Relaxed crystal structures

Na2Ti3Cl8 (R-3m), relaxed in r2SCAN+U:
{"group": "R-3m", "cell": {"a": 7.505, "c": 19.617}, "sites": [["Na", "6c", 0, 0, 0.3423], ["Ti", "9d", 0.5, 0, 0.5], ["Cl", "6c", 0, 0, 0.0953], ["Cl", "18h", 0.1591, 0.8409, 0.2404]]}

Na2TiCl6 (P-31c), relaxed in r2SCAN+U:
{"group": "P-31c", "cell": {"a": 6.663, "c": 11.685}, "sites": [["Na", "2b", 0, 0, 0], ["Na", "2c", "1/3", "2/3", 0.25], ["Ti", "2d", "2/3", "1/3", 0.25], ["Cl", "12i", 0.3777, 0.0447, 0.1331]]}

Na3TiCl6 (P21/c), relaxed in r2SCAN+U:
{"group": "P2_1/n", "cell": {"a": 6.635, "b": 7.085, "c": 9.781, "beta": 90.5}, "sites": [["Ti", "2a", 0, 0, 0], ["Na", "2d", 0, 0, 0.5], ["Na", "4e", 0.5342, 0.9142, 0.2448], ["Cl", "4e", 0.136, 0.0509, 0.2304], ["Cl", "4e", 0.6983, 0.1772, 0.0646], ["Cl", "4e", 0.1628, 0.2927, 0.9298]]}

NaBeTiCl7 (C2/m), relaxed in r2SCAN+U:
{"group": "C2/m", "cell": {"a": 17.273, "b": 7.703, "c": 9.534, "beta": 89.33}, "sites": [["Na", "4i", 0.7275, 0, -0.0239], ["Be", "4i", 0.9231, 0, 0.9796], ["Ti", "4i", 0.6682, 0, 0.455], ["Cl", "8j", 0.8561, 0.2119, 0.9602], ["Cl", "4i", 0.9857, 0, 0.1616], ["Cl", "4i", 0.7622, 0, 0.2984], ["Cl", "4i", 0.7216, 0, 0.6631], ["Cl", "8j", 0.5984, 0.2316, 0.4323]]}

NaBeTiCl7 (P-1), no spin, relaxed in r2SCAN+U:
{"group": "P-1", "cell": {"a": 7.139, "b": 7.073, "c": 12.637, "alpha": 74.94, "beta": 78.54, "gamma": 100.68}, "sites": [["Na", "2i", 0.8806, 0.7301, -0.0256], ["Be", "2i", 0.3184, 0.8685, 0.017], ["Ti", "2i", 0.3353, 0.2255, 0.3724], ["Cl", "2i", 0.0762, -0.1382, 0.1275], ["Cl", "2i", 0.2678, 0.6833, 0.9255], ["Cl", "2i", 0.55, 0.8329, 0.0899], ["Cl", "2i", 0.1754, 0.334, 0.2459], ["Cl", "2i", 0.6114, 0.4466, 0.3414], ["Cl", "2i", 0.393, 0.9358, 0.3684], ["Cl", "2i", 0.1563, 0.1949, 0.54]]}

NaPdTiCl7 (P-1), no spin, relaxed in r2SCAN+U:
{"group": "P-1", "cell": {"a": 8.306, "b": 7.533, "c": 10.031, "alpha": 104.56, "beta": 97.47, "gamma": 85.47}, "sites": [["Na", "2i", 0.3868, 0.2574, 1.0032], ["Pd", "2i", 0.1746, 0.8761, 0.9587], ["Ti", "2i", 0.2163, 0.2481, 0.4323], ["Cl", "2i", 0.3754, 0.9083, 0.8306], ["Cl", "2i", 0.3156, 0.631, 1.0232], ["Cl", "2i", 0.0334, 0.1347, 0.907], ["Cl", "2i", 0.2214, 0.3893, 0.2658], ["Cl", "2i", 0.3223, 0.9717, 0.3693], ["Cl", "2i", 0.9645, 0.2348, 0.4661], ["Cl", "2i", 0.3528, 0.3962, 0.6231]]}

NaPdTiCl7 (C2/m), relaxed in r2SCAN+U:
{"group": "C2/m", "cell": {"a": 18.176, "b": 7.403, "c": 9.94, "beta": 62.98}, "sites": [["Na", "4i", 0.7258, 0, -0.0458], ["Pd", "4i", 0.9296, 0, 0.932], ["Ti", "4i", 0.656, 0, 0.5215], ["Cl", "8j", 0.8627, 0.2206, 0.8655], ["Cl", "4g", 0, 0.2148, 0], ["Cl", "4i", 0.7533, 0, 0.2873], ["Cl", "4i", 0.7176, 0, 0.6683], ["Cl", "8j", 0.5811, 0.2408, 0.565]]}

NaTiCl5 (P1), no spin, relaxed in r2SCAN+U:
{"group": "P1", "cell": {"a": 6.605, "b": 6.776, "c": 10.214, "alpha": 89.52, "beta": 79.5, "gamma": 105.45}, "sites": [["Na", "1a", 0.584, 0.28, 0.91], ["Na", "1a", 0.3653, 0.7305, 0.1028], ["Ti", "1a", -0.0238, 0.0054, 0.0049], ["Ti", "1a", 0.5584, 0.3306, 0.4802], ["Cl", "1a", 0.2767, 0.9154, 0.8847], ["Cl", "1a", 0.6716, 0.0941, 0.1266], ["Cl", "1a", 0.1968, 0.3327, 0.0389], ["Cl", "1a", 0.7522, 0.6797, 0.9723], ["Cl", "1a", 0.0299, 0.8769, 0.2047], ["Cl", "1a", 0.9214, 0.1366, 0.8064], ["Cl", "1a", 0.4818, 0.5205, 0.3319], ["Cl", "1a", 0.8901, 0.3237, 0.4301], ["Cl", "1a", 0.3473, 0.0217, 0.4989], ["Cl", "1a", 0.5099, 0.4726, 0.672]]}

NaTiCl5 (P1), no spin, relaxed in r2SCAN+U:
{"group": "P1", "cell": {"a": 6.608, "b": 6.794, "c": 10.025, "alpha": 86.13, "beta": 90.35, "gamma": 105.75}, "sites": [["Na", "1a", 0.5765, 0.281, 0.9032], ["Na", "1a", 0.4115, 0.7302, 0.0982], ["Ti", "1a", -0.0058, 0.0056, 0.0012], ["Ti", "1a", 0.3711, 0.3488, 0.4829], ["Cl", "1a", 0.2603, 0.9173, 0.8801], ["Cl", "1a", 0.728, 0.0946, 0.1217], ["Cl", "1a", 0.2305, 0.3287, 0.0387], ["Cl", "1a", 0.7588, 0.6822, 0.9652], ["Cl", "1a", 0.1013, 0.8678, 0.2005], ["Cl", "1a", 0.8882, 0.1435, 0.8017], ["Cl", "1a", 0.5865, 0.5498, 0.3335], ["Cl", "1a", 0.0497, 0.3142, 0.4205], ["Cl", "1a", 0.4428, 0.0549, 0.5064], ["Cl", "1a", 0.4243, 0.4971, 0.6728]]}

NaTiCl5 (P1), relaxed in r2SCAN+U:
{"group": "P1", "cell": {"a": 6.607, "b": 6.792, "c": 10.026, "alpha": 86.06, "beta": 90.63, "gamma": 105.77}, "sites": [["Na", "1a", 0.5765, 0.281, 0.9032], ["Na", "1a", 0.4127, 0.7305, 0.0989], ["Ti", "1a", -0.0053, 0.0058, 0.0014], ["Ti", "1a", 0.3733, 0.3491, 0.4833], ["Cl", "1a", 0.2601, 0.917, 0.8806], ["Cl", "1a", 0.7294, 0.0952, 0.1218], ["Cl", "1a", 0.2309, 0.33, 0.0373], ["Cl", "1a", 0.7596, 0.6812, 0.9674], ["Cl", "1a", 0.1051, 0.8709, 0.2013], ["Cl", "1a", 0.8857, 0.1407, 0.8014], ["Cl", "1a", 0.5886, 0.5506, 0.3345], ["Cl", "1a", 0.0517, 0.3132, 0.4196], ["Cl", "1a", 0.4465, 0.0558, 0.5081], ["Cl", "1a", 0.4248, 0.4978, 0.6732]]}

NaTiCl5 (P1), relaxed in r2SCAN:
{"group": "P1", "cell": {"a": 6.599, "b": 6.784, "c": 10.01, "alpha": 86.04, "beta": 90.65, "gamma": 105.75}, "sites": [["Na", "1a", 0.5765, 0.281, 0.9032], ["Na", "1a", 0.4123, 0.7301, 0.0988], ["Ti", "1a", -0.0057, 0.0056, 0.0015], ["Ti", "1a", 0.3741, 0.3503, 0.4835], ["Cl", "1a", 0.2597, 0.9174, 0.8807], ["Cl", "1a", 0.7292, 0.0945, 0.1222], ["Cl", "1a", 0.2298, 0.3299, 0.0368], ["Cl", "1a", 0.7602, 0.6809, 0.9679], ["Cl", "1a", 0.1047, 0.8714, 0.2013], ["Cl", "1a", 0.8858, 0.1401, 0.8013], ["Cl", "1a", 0.5894, 0.5516, 0.3353], ["Cl", "1a", 0.0531, 0.3137, 0.4193], ["Cl", "1a", 0.4473, 0.0575, 0.5083], ["Cl", "1a", 0.4237, 0.4984, 0.6734]]}
